Relaxed structures from a DFT study of OH adsorbed on Si(100)-(2×1), with one H on each dimer atom

They can include metastable forms and reference structures, such as a clean host or a free molecule. Learned potentials proposed many of the starting structures, and made any amorphous part.

A slab (H25OSi56, net moment 1 μB), relaxed in r2SCAN+rVV10 with the first 32 atoms held:
82
Lattice="10.8715 0 0 0 10.8715 0 0 0 27" pbc="T T F"
H 0.806 0.806 5.006
H 6.239 0.804 5
H 1.912 1.912 5.006
H 7.35 1.914 5
H 3.524 3.524 5.006
H 8.957 3.522 5
H 4.63 4.63 5.006
H 10.068 4.632 5
H 0.804 6.239 5
H 6.242 6.242 5.006
H 7.348 7.348 5.006
H 1.914 7.35 5
H 3.522 8.957 5
H 8.959 8.959 5.006
H 4.632 10.068 5
H 10.066 10.066 5.006
Si 0 0 5.928
Si 5.436 0 5.928
Si 2.718 2.718 5.928
Si 8.154 2.718 5.928
Si 0 5.436 5.928
Si 5.436 5.436 5.928
Si 2.718 8.154 5.928
Si 8.154 8.154 5.928
Si 4.077 1.359 7.287
Si 9.513 1.359 7.287
Si 1.359 4.077 7.287
Si 6.795 4.077 7.287
Si 4.077 6.795 7.287
Si 9.513 6.795 7.287
Si 1.359 9.513 7.287
Si 6.795 9.513 7.287
Si 8.131 0.024 8.644
Si 5.461 2.693 8.644
Si 10.865 2.736 8.643
Si 8.163 5.419 8.643
Si 2.692 5.462 8.646
Si 0.023 8.131 8.644
Si 5.417 8.162 8.643
Si 2.734 10.863 8.643
Si 4.077 4.076 9.915
Si 9.513 9.514 9.918
Si 1.379 1.379 9.952
Si 9.521 4.085 10.047
Si 6.774 6.775 9.951
Si 4.068 9.505 10.048
Si 6.795 1.359 10.085
Si 1.357 6.798 10.089
Si 0.006 0.003 11.237
Si 8.149 8.152 11.233
Si 2.751 2.749 11.283
Si 5.405 5.401 11.281
Si 8.187 2.729 11.448
Si 5.425 10.84 11.449
Si 10.852 5.433 11.469
Si 2.719 8.176 11.471
Si 9.589 1.293 12.713
Si 4.014 1.386 12.723
Si 1.414 4.024 12.734
Si 6.769 4.139 12.722
Si 4.139 6.748 12.73
Si 9.436 6.881 12.727
Si 6.861 9.438 12.712
Si 1.277 9.59 12.736
Si 0.502 2.215 13.943
Si 7.65 5.952 13.948
Si 5.943 7.655 13.947
Si 10.341 8.685 13.945
Si 8.64 10.385 13.921
Si 2.204 0.506 13.954
Si 5.359 2.796 13.977
Si 2.704 5.47 14.075
O 1.723 6.613 14.785
H 3.426 4.709 15.139
H 5.992 2.164 15.173
H 0.118 2.586 15.339
H 8.03 5.576 15.343
H 5.573 8.036 15.343
H 8.259 10.765 15.314
H 2.579 0.135 15.351
H 10.644 8.366 15.37
H 1.127 6.324 15.481
